Relaxed crystal structures

Ge3As2Te6 (R-3m), relaxed in r2SCAN:
{"group": "R-3m", "cell": {"a": 4.148, "c": 61.767}, "sites": [["Ge", "3a", 0, 0, 0], ["Ge", "6c", 0, 0, 0.2762], ["As", "6c", 0, 0, 0.4482], ["Te", "6c", 0, 0, 0.0847], ["Te", "6c", 0, 0, 0.1938], ["Te", "6c", 0, 0, 0.3616]]}

AgGe2SbTe4 (Pm), relaxed in r2SCAN:
{"group": "Pm", "cell": {"a": 7.418, "b": 4.259, "c": 7.621, "beta": 109.64}, "sites": [["Ag", "1a", 0, 0, 0], ["Sb", "1a", 0.498, 0, 0.5124], ["Ge", "1b", 0.4862, 0.5, 0.9793], ["Ge", "1b", 0.9889, 0.5, 0.4904], ["Te", "1a", 0.2546, 0, 0.7842], ["Te", "1a", 0.7606, 0, 0.2837], ["Te", "1b", 0.227, 0.5, 0.2739], ["Te", "1b", 0.7444, 0.5, 0.7871]]}
